Relaxed structures: In0.125Ga0.875As0.625Sb0.375/In0.25Al0.6875Ga0.0625As0.4375Sb0.5625 on InP(001)

Each layer is strained to the substrate's lattice, and an alloy is one quasirandom cell.

Bulk In0.25Al0.6875Ga0.0625As0.4375Sb0.5625, strained in its (001) plane (11 Al, 7 As, 1 Ga, 4 In and 9 Sb atoms), relaxed in r2SCAN+rVV10:
32
Lattice="8.3226 0 0 0 8.3226 0 0 0 12.3545" pbc="T T T"
Al 4.164 0.034 0.56
Al 4.089 4.121 0.671
Al 8.291 0.083 0.771
In 0.095 4.074 0.903
Sb 2.13 0.119 2.231
Sb 6.167 0.04 2.315
As 2.268 4.023 2.302
Sb 6.104 4.138 2.397
In 2.115 6.15 3.784
Al 2.223 2.175 3.883
Al 6.221 6.267 3.923
Al 6.103 2.071 4.008
Sb 0.039 2.102 5.403
As 4.118 2.113 5.452
Sb 4.202 6.228 5.567
Sb 8.296 6.212 5.551
Al 4.061 0.144 6.911
Al 4.158 4.029 7.013
Al 0.13 0.051 7.052
Ga 8.312 4.094 7.112
As 2.156 0.123 8.443
Sb 6.198 0.102 8.441
As 6.186 4.03 8.442
As 2.121 4.051 8.435
Al 2.196 2.091 9.933
In 2.185 6.244 9.91
Al 6.109 2.181 10.031
In 6.122 6.134 10.007
Sb 0.011 2.043 11.407
As 4.131 2.119 11.505
Sb 0.022 6.281 11.624
As 4.117 6.204 11.686

A superlattice of the two layers (17 Al, 26 As, 23 Ga, 8 In and 22 Sb atoms), relaxed in r2SCAN:
96
Lattice="8.3226 0 0 0 8.3226 0 0 0 36.1489" pbc="T T T"
Ga 0.025 0.051 0.792
Ga 4.144 0.1 0.82
Ga -0.001 4.112 0.876
Ga 4.163 4.077 0.872
As 6.259 0.052 2.141
As 2.07 0.036 2.202
As 6.251 4.115 2.248
As 2.072 4.128 2.275
Ga 6.296 6.287 3.496
Ga 6.255 2.036 3.617
Ga 2.016 6.279 3.575
Ga 2.072 2.04 3.669
As 4.198 1.982 5.006
As 8.293 1.991 5.011
As 8.28 6.345 4.954
Sb 4.193 6.323 5.052
Ga 8.239 0 6.467
In 8.247 4.181 6.46
Ga 4.267 0.114 6.594
In 4.26 4.036 6.608
Sb 2.052 0.041 8.034
As 6.29 0.036 8.024
Sb 2.042 4.129 8.218
As 6.303 4.135 8.206
Ga 6.255 6.282 9.45
Ga 6.347 2.048 9.554
Ga 2.084 6.297 9.622
Ga 1.952 2.031 9.738
As 8.266 2.049 11.131
Sb 4.192 2.057 11.111
Sb 4.21 6.262 11.108
Sb 8.286 6.269 11.114
Ga 8.285 0.096 12.626
Ga 8.298 4.059 12.569
Ga 4.179 4.158 12.672
Ga 4.191 8.321 12.702
As 2.059 0.026 13.989
As 2.041 4.132 13.986
As 6.276 4.136 14.022
As 6.258 0.018 14.065
Ga 1.978 6.249 15.327
Ga 2.085 2.07 15.407
Ga 6.233 2.09 15.435
Ga 6.342 6.226 15.384
As 0 2.007 16.759
As 4.158 2.101 16.832
Sb 4.14 6.214 16.834
As 0.019 6.295 16.821
Al 8.307 0.026 18.203
Al 4.173 0.108 18.272
In 0.055 4.109 18.326
Al 4.098 4.044 18.353
Sb 2.062 0.107 19.813
Sb 6.255 0.033 19.893
As 2.177 4.015 19.854
Sb 6.158 4.141 19.993
In 2.086 6.134 21.36
Al 2.168 2.173 21.457
Al 6.245 6.272 21.515
Al 6.144 2.062 21.59
Sb 0.037 2.101 23.033
As 4.113 2.109 22.994
Sb 4.195 6.225 23.124
Sb 8.298 6.211 23.165
Al 4.06 0.144 24.48
Al 4.156 4.024 24.581
Al 0.132 0.047 24.666
Ga 8.311 4.098 24.727
As 2.167 0.121 26.038
Sb 6.188 0.099 26.037
As 6.174 4.033 26.037
As 2.13 4.053 26.031
Al 2.199 2.09 27.528
In 2.18 6.244 27.517
Al 6.104 2.182 27.627
In 6.119 6.132 27.615
Sb 0.011 2.048 29.006
As 4.127 2.121 29.103
Sb 0.02 6.277 29.248
As 4.113 6.202 29.293
Al 4.165 0.037 30.513
Al 4.079 4.117 30.634
Al 8.287 0.094 30.737
In 0.107 4.061 30.887
Sb 2.139 0.14 32.187
Sb 6.155 0.058 32.279
As 2.281 4.015 32.3
Sb 6.091 4.128 32.355
In 2.124 6.177 33.743
Al 2.257 2.157 33.892
Al 6.207 6.267 33.859
Al 6.075 2.079 33.994
Sb 0.031 2.113 35.343
As 4.134 2.098 35.508
Sb 4.21 6.241 35.536
Sb 8.281 6.218 35.463
